Relaxed surfaces of SnCd2S4 (I-4)

Miller indices refer to the conventional cell with roughly a = 5.6 Å, c = 11.0 Å. A slab's termination, or an adsorbate's site, needn't be the most stable one. Unless it was free, the lattice is the bulk crystal's, which may come from another functional.

A (001) slab (12 Cd, 24 S and 6 Sn atoms), relaxed in r2SCAN+rVV10 with the first 24 atoms held:
42
Lattice="7.8277 0 0 0 7.8277 0 0 0 31.0697" pbc="T T F"
S 2.043 0.201 11.447
S 1.87 3.713 11.447
S 5.957 4.115 11.447
S 5.784 7.627 11.447
Cd 5.871 1.957 12.753
Cd 1.957 5.871 12.753
S 0.201 1.87 14.059
S 3.713 2.043 14.059
S 4.115 5.784 14.059
S 7.627 5.957 14.059
Sn 0 0 15.535
Cd 3.914 0 15.535
Cd 0 3.914 15.535
Sn 3.914 3.914 15.535
S 5.957 0.201 17.011
S 5.784 3.713 17.011
S 2.043 4.115 17.011
S 1.87 7.627 17.011
Cd 1.957 1.957 18.316
Cd 5.871 5.871 18.316
S 4.115 1.87 19.622
S 7.627 2.043 19.622
S 0.201 5.784 19.622
S 3.713 5.957 19.622
Cd 5.871 5.871 8.076
S 3.977 1.845 8.352
S 7.765 2.068 8.352
S 0.336 5.793 8.484
S 3.578 5.949 8.484
Sn 3.894 0.134 9.94
Cd 0.013 0.169 9.946
Cd 3.901 3.745 9.946
Sn 0.02 3.78 9.94
Sn 0.133 3.934 21.13
Cd 3.745 3.927 21.124
Cd 0.169 7.815 21.124
Sn 3.781 7.808 21.13
S 5.948 4.25 22.586
S 5.794 7.492 22.586
S 2.069 0.063 22.718
S 1.845 3.851 22.718
Cd 5.871 1.957 22.999

A (110) slab (16 Cd, 32 S and 8 Sn atoms), relaxed in r2SCAN+rVV10:
56
Lattice="7.8277 0 0 0 11.1265 0 0 0 30.0355" pbc="T T F"
S 0.578 1.324 7.265
Sn 1.493 10.078 7.302
S 3.801 6.183 7.719
Cd 6.315 0.546 8.39
S 3.975 10.282 8.727
Cd 1.646 3.147 8.841
S 3.924 4.365 8.78
S 7.392 4.482 9.038
Cd 5.265 7.783 8.974
S 7.507 9.411 9.023
S 5.798 1.518 10.822
S 1.86 7.106 10.872
Sn 3.781 0.158 10.959
S 1.858 1.558 11.028
Sn 7.698 5.719 10.996
Cd 3.776 5.406 11.075
Cd 0.02 10.921 11.093
S 5.731 7.08 11.369
S 4.041 9.782 12.811
S 0.251 4.268 12.933
Cd 6.01 2.904 13.027
Cd 1.974 8.299 13.061
S 3.726 3.995 13.172
S 7.598 9.58 13.178
S 1.807 1.519 14.76
S 5.783 7.063 14.897
Cd 3.88 0.061 14.961
Sn 3.929 5.541 15.009
Sn 7.812 11.104 15.026
S 5.959 1.499 15.138
Cd 0.034 5.624 15.074
S 2.107 7.082 15.275
S 4.144 4.017 16.858
S 0.188 9.559 16.863
Cd 1.94 2.736 16.974
Cd 5.732 8.468 17.009
S 3.662 9.831 17.102
S 7.7 4.219 17.225
S 6.01 1.517 18.666
Cd 3.893 5.357 18.943
Sn 4.043 0.156 19.039
S 2.056 7.122 19.007
Cd 0.137 10.969 18.96
Sn 0.133 5.721 19.076
S 2.054 1.543 19.164
S 5.944 7.081 19.214
S 4.234 3.848 21.012
S 4.35 10.045 20.998
Cd 6.476 2.22 21.061
Cd 2.268 8.711 21.194
S 7.766 4.719 21.308
S 7.818 9.928 21.255
Cd 5.427 6.109 21.646
S 0.113 0.62 22.317
Sn 2.421 4.515 22.733
S 3.336 6.887 22.771

A (001) slab (16 Cd, 32 S and 8 Sn atoms), relaxed in r2SCAN+rVV10 with the first 18 atoms held:
56
Lattice="7.8277 0 0 0 7.8277 0 0 0 36.6329" pbc="T T F"
Sn 0 0 15.535
Cd 3.914 0 15.535
Cd 0 3.914 15.535
Sn 3.914 3.914 15.535
S 5.957 0.201 17.011
S 5.784 3.713 17.011
S 2.043 4.115 17.011
S 1.87 7.627 17.011
Cd 1.957 1.957 18.316
Cd 5.871 5.871 18.316
S 4.115 1.87 19.622
S 7.627 2.043 19.622
S 0.201 5.784 19.622
S 3.713 5.957 19.622
Cd 0 0 21.098
Sn 3.914 0 21.098
Sn 0 3.914 21.098
Cd 3.914 3.914 21.098
Cd 5.871 5.871 8.073
S 3.927 1.854 8.251
S 7.815 2.059 8.251
S 0.355 5.793 8.389
S 3.559 5.949 8.389
Sn 3.803 0.146 9.838
Cd 0.008 0.165 9.85
Cd 3.906 3.749 9.85
Sn 0.11 3.768 9.838
S 6.008 4.112 11.272
S 5.734 7.63 11.272
S 1.995 0.209 11.417
S 1.919 3.705 11.417
Cd 5.871 1.957 12.65
Cd 1.957 5.871 12.712
S 0.179 1.873 14.03
S 3.735 2.04 14.03
S 4.117 5.786 14.037
S 7.624 5.955 14.037
S 2.041 0.204 22.596
S 1.873 3.71 22.596
S 5.954 4.093 22.603
S 5.787 7.649 22.603
Cd 1.957 5.871 23.921
Cd 5.871 1.957 23.983
S 4.123 5.833 25.216
S 7.619 5.909 25.216
S 0.198 1.82 25.361
S 3.716 2.094 25.361
Cd 7.663 3.922 26.783
Sn 4.061 4.024 26.795
Sn 7.681 7.717 26.795
Cd 4.078 7.819 26.783
S 2.036 4.269 28.243
S 1.878 7.473 28.243
S 5.972 0.012 28.382
S 5.769 3.902 28.382
Cd 1.957 1.957 28.556
